Relaxed structures: amorphous P2Sr2O7 on 4H-SiC

The learned potential PET-MAD made the insulator by melting and quenching. DFT then relaxed each cell, the stacks only partly.

A periodic stack with two interfaces, and hydrogen caps where the channel is cut (C120H24O75P18Si120Sr18), relaxed in r2SCAN:
375
Lattice="9.2284 5.328 0 -9.2284 5.328 0 0 0 47.8647" pbc="T T T"
Si -6.163 5.278 0.007
Si -1.518 8.018 0.068
Si 4.597 7.975 0.073
Si 1.553 7.999 0.184
C -6.129 7.105 0.429
C 0.026 1.771 0.582
C -4.608 4.439 0.625
C -1.543 4.403 0.64
C 1.521 4.43 0.611
C 4.593 4.423 0.574
C 7.672 4.458 0.612
C -3.046 7.066 0.602
C 0.001 7.119 0.648
C 6.13 7.104 0.624
C -7.68 4.449 0.692
C 3.081 7.088 0.702
Si -3.076 1.778 2.503
Si 0.004 1.782 2.473
Si 3.077 1.779 2.465
Si -7.691 4.449 2.542
Si -4.611 4.438 2.519
Si -1.538 4.428 2.505
Si 1.532 4.434 2.49
Si 4.611 4.437 2.481
Si 7.686 4.45 2.496
Si -3.071 7.097 2.511
Si -0.002 7.107 2.533
Si 3.082 7.095 2.55
C -1.538 0.888 3.142
C 1.538 0.888 3.142
C -6.152 3.552 3.142
C -3.076 3.552 3.142
C 0 3.552 3.142
C 3.076 3.552 3.142
C 6.152 3.552 3.142
C -4.614 6.216 3.142
C -1.538 6.216 3.142
C 1.538 6.216 3.142
C 4.614 6.216 3.142
C 0 8.88 3.142
Si -1.538 0.888 5.036
Si 1.538 0.888 5.036
Si -6.152 3.552 5.036
Si -3.076 3.552 5.036
Si 0 3.552 5.036
Si 3.076 3.552 5.036
Si 6.152 3.552 5.036
Si -4.614 6.216 5.036
Si -1.538 6.216 5.036
Si 1.538 6.216 5.036
Si 4.614 6.216 5.036
Si 0 8.88 5.036
C -3.076 1.776 5.666
C 0 1.776 5.666
C 3.076 1.776 5.666
C -7.69 4.44 5.666
C -4.614 4.44 5.666
C -1.538 4.44 5.666
C 1.538 4.44 5.666
C 4.614 4.44 5.666
C 7.69 4.44 5.666
C -3.076 7.104 5.666
C 0 7.104 5.666
C 3.076 7.104 5.666
Si -3.076 1.776 7.554
Si 0 1.776 7.554
Si 3.076 1.776 7.554
Si -7.69 4.44 7.554
Si -4.614 4.44 7.554
Si -1.538 4.44 7.554
Si 1.538 4.44 7.554
Si 4.614 4.44 7.554
Si 7.69 4.44 7.554
Si -3.076 7.104 7.554
Si 0 7.104 7.554
Si 3.076 7.104 7.554
C 0 0 8.178
C -4.614 2.664 8.178
C -1.538 2.664 8.178
C 1.538 2.664 8.178
C 4.614 2.664 8.178
C -6.152 5.328 8.178
C -3.076 5.328 8.178
C 0 5.328 8.178
C 3.076 5.328 8.178
C 6.152 5.328 8.178
C -1.538 7.992 8.178
C 1.538 7.992 8.178
Si 0 0 10.071
Si -4.614 2.664 10.071
Si -1.538 2.664 10.071
Si 1.538 2.664 10.071
Si 4.614 2.664 10.071
Si -6.152 5.328 10.071
Si -3.076 5.328 10.071
Si 0 5.328 10.071
Si 3.076 5.328 10.071
Si 6.152 5.328 10.071
Si -1.538 7.992 10.071
Si 1.538 7.992 10.071
C -3.076 1.776 10.702
C 0 1.776 10.702
C 3.076 1.776 10.702
C -7.69 4.44 10.702
C -4.614 4.44 10.702
C -1.538 4.44 10.702
C 1.538 4.44 10.702
C 4.614 4.44 10.702
C 7.69 4.44 10.702
C -3.076 7.104 10.702
C 0 7.104 10.702
C 3.076 7.104 10.702
H -3.076 1.776 11.772
H 0 1.776 11.772
H 3.076 1.776 11.772
H -7.69 4.44 11.772
H -4.614 4.44 11.772
H -1.538 4.44 11.772
H 1.538 4.44 11.772
H 4.614 4.44 11.772
H 7.69 4.44 11.772
H -3.076 7.104 11.772
H 0 7.104 11.772
H 3.076 7.104 11.772
H -3.076 1.776 15.632
H 0 1.776 15.632
H 3.076 1.776 15.632
H -7.69 4.44 15.632
H -4.614 4.44 15.632
H -1.538 4.44 15.632
H 1.538 4.44 15.632
H 4.614 4.44 15.632
H 7.69 4.44 15.632
H -3.076 7.104 15.632
H 0 7.104 15.632
H 3.076 7.104 15.632
C -3.076 1.776 16.702
C 0 1.776 16.702
C 3.076 1.776 16.702
C -7.69 4.44 16.702
C -4.614 4.44 16.702
C -1.538 4.44 16.702
C 1.538 4.44 16.702
C 4.614 4.44 16.702
C 7.69 4.44 16.702
C -3.076 7.104 16.702
C 0 7.104 16.702
C 3.076 7.104 16.702
Si 0 0 17.333
Si -4.614 2.664 17.333
Si -1.538 2.664 17.333
Si 1.538 2.664 17.333
Si 4.614 2.664 17.333
Si -6.152 5.328 17.333
Si -3.076 5.328 17.333
Si 0 5.328 17.333
Si 3.076 5.328 17.333
Si 6.152 5.328 17.333
Si -1.538 7.992 17.333
Si 1.538 7.992 17.333
C 0 0 19.227
C -4.614 2.664 19.227
C -1.538 2.664 19.227
C 1.538 2.664 19.227
C 4.614 2.664 19.227
C -6.152 5.328 19.227
C -3.076 5.328 19.227
C 0 5.328 19.227
C 3.076 5.328 19.227
C 6.152 5.328 19.227
C -1.538 7.992 19.227
C 1.538 7.992 19.227
Si -3.076 1.776 19.85
Si 0 1.776 19.85
Si 3.076 1.776 19.85
Si -7.69 4.44 19.85
Si -4.614 4.44 19.85
Si -1.538 4.44 19.85
Si 1.538 4.44 19.85
Si 4.614 4.44 19.85
Si 7.69 4.44 19.85
Si -3.076 7.104 19.85
Si 0 7.104 19.85
Si 3.076 7.104 19.85
C -3.076 1.776 21.738
C 0 1.776 21.738
C 3.076 1.776 21.738
C -7.69 4.44 21.738
C -4.614 4.44 21.738
C -1.538 4.44 21.738
C 1.538 4.44 21.738
C 4.614 4.44 21.738
C 7.69 4.44 21.738
C -3.076 7.104 21.738
C 0 7.104 21.738
C 3.076 7.104 21.738
Si -1.538 0.888 22.369
Si 1.538 0.888 22.369
Si -6.152 3.552 22.369
Si -3.076 3.552 22.369
Si 0 3.552 22.369
Si 3.076 3.552 22.369
Si 6.152 3.552 22.369
Si -4.614 6.216 22.369
Si -1.538 6.216 22.369
Si 1.538 6.216 22.369
Si 4.614 6.216 22.369
Si 0 8.88 22.369
C -1.538 0.888 24.262
C 1.538 0.888 24.262
C -6.152 3.552 24.262
C -3.076 3.552 24.262
C 0 3.552 24.262
C 3.076 3.552 24.262
C 6.152 3.552 24.262
C -4.614 6.216 24.262
C -1.538 6.216 24.262
C 1.538 6.216 24.262
C 4.614 6.216 24.262
C 0 8.88 24.262
Si 4.612 4.442 24.837
Si -3.075 1.783 24.876
Si 0.011 1.782 24.916
Si 3.069 1.771 24.919
Si -4.618 4.444 24.915
Si -1.549 4.431 24.913
Si 1.528 4.45 24.91
Si 7.702 4.448 24.904
Si -3.07 7.109 24.9
Si -0.01 7.109 24.932
Si 3.081 7.115 24.901
Si 1.541 9.759 24.939
C 4.604 4.437 26.693
C 6.149 7.089 26.734
C 0.058 1.776 26.788
C 3.067 1.771 26.831
C -4.628 4.443 26.786
C -1.6 4.383 26.786
C 1.514 4.479 26.813
C 7.708 4.472 26.792
C -3.073 7.129 26.784
C -0.051 7.095 26.823
C 3.112 7.109 26.783
C 1.551 9.71 26.836
Si 4.61 2.676 27.304
Si 3.081 5.35 27.295
Si 6.147 5.34 27.269
Si 0.042 0.024 27.5
Si -1.525 2.586 27.462
Si -4.561 2.691 27.48
Si 1.539 2.729 27.527
Si -6.157 5.319 27.536
Si -0.108 5.324 27.479
Si -3.107 5.366 27.457
Si 1.529 7.913 27.525
Si -1.545 8.059 27.529
O -1.531 2.245 29.022
O 4.623 3.002 29.012
O -0.354 5.17 29.046
O 3.367 5.206 29.03
O 5.866 5.219 28.973
O -3.18 5.496 29.045
O -4.393 2.674 29.066
O 1.634 2.903 29.122
O -6.182 5.293 29.138
O -9.112 5.361 29.094
O 1.624 7.54 29.077
O -1.683 8.264 29.11
P 4.631 4.47 29.559
Sr -2.242 3.863 30.437
Sr 1.294 5.114 30.541
Sr 3.154 8.589 30.556
Sr 1.58 1.14 30.662
Sr 7.714 5.014 30.732
Sr -2.953 7.146 30.725
O 4.742 4.435 31.046
O 0.401 9.021 31.518
O -0.632 6.646 31.665
O -3.861 5.161 31.942
O -0.027 3.584 32.074
P 0.382 7.654 32.127
O 1.787 7.058 32.257
O -5.228 7.225 32.334
O -6.361 4.979 32.412
O -0.359 1.148 32.479
P -5.066 5.74 32.639
O 4.522 7.815 32.722
O -2.24 2.836 32.9
P -0.606 2.54 33.017
O -2.286 8.627 33.06
P -3.53 2.067 33.575
O 5.981 5.927 33.555
Sr 4.607 3.91 33.686
O 0.055 7.948 33.76
O -4.741 5.543 34.215
P -1.46 8.107 34.213
Sr 2.683 8.447 34.26
O -0.32 2.767 34.493
O -1.973 6.86 34.832
O -3.679 2.669 34.995
O -1.26 9.21 35.353
O 3.397 2.193 35.467
Sr -2.238 4.649 35.514
O -6.882 5.227 35.547
P -5.578 6.018 35.544
O 5.507 4.211 35.967
O 2.997 6.635 36.024
Sr 0.317 1.386 36.465
P 6.905 4.22 36.557
O -4.575 5.652 36.62
P 2.472 5.47 36.857
O 7.369 5.594 36.999
O -1.446 3.042 37.33
Sr 5.363 7.093 37.389
O -2.23 8.486 37.63
Sr 4.387 2.551 37.846
O 3.504 5.013 37.861
O -1.056 5.44 37.946
O 1.909 1.658 38.407
P -1.267 4.038 38.493
O -2.855 4.042 39.033
O 3.832 8.006 39.045
O -6.662 4.792 39.229
O -3.644 6.454 39.435
O -0.388 3.596 39.612
Sr -1.29 7.42 39.564
P -7.394 6.172 39.686
O 0.338 0.434 39.946
P -5.894 3.647 40.062
P -3.319 5.142 40.106
O -4.612 4.474 40.705
O -1.378 9.468 40.69
O -6.734 6.723 40.901
O -2.215 5.308 41.107
O 2.547 8.563 41.236
P 8.648 5.267 41.301
O -1.402 1.16 41.699
Sr -0.615 3.43 42.12
O 0.364 10.178 42.395
Sr -6.539 5.457 43.075
O 0.656 2.006 43.836
O 1.531 4.333 43.923
O -1.776 4.439 44.046
O -4.282 4.899 44.011
O 3.102 2.436 44.217
O 6.489 3.772 44.217
O 2.76 8.516 44.248
O -2.607 6.723 44.403
P 1.683 2.906 44.509
Sr 4.229 4.727 44.538
P -2.957 5.134 44.636
Sr 7.914 6.039 44.665
Sr 0.83 6.495 44.655
P -2.774 8.024 45.245
P 3.004 8.743 45.692
O 1.487 2.841 46.084
O -4.102 8.001 46.103
O -1.625 2.517 46.206
O -6.197 4.903 46.188
O -3.101 5.145 46.204
O 5.996 5.394 46.192
O 2.901 5.484 46.221
O -1.578 8.023 46.229
O 0.124 10.501 46.23
O -0.184 5.448 46.29
O 4.29 8.075 46.255
O 1.745 8.078 46.379
Si 1.506 2.703 47.743
Si -1.533 2.638 47.772
Si -0.032 5.323 47.845
Si 3.028 5.347 47.807
Si 6.125 5.362 47.777
Si -4.522 7.995 47.816
Si 0.018 10.643 47.797
Si -3.038 5.264 47.856
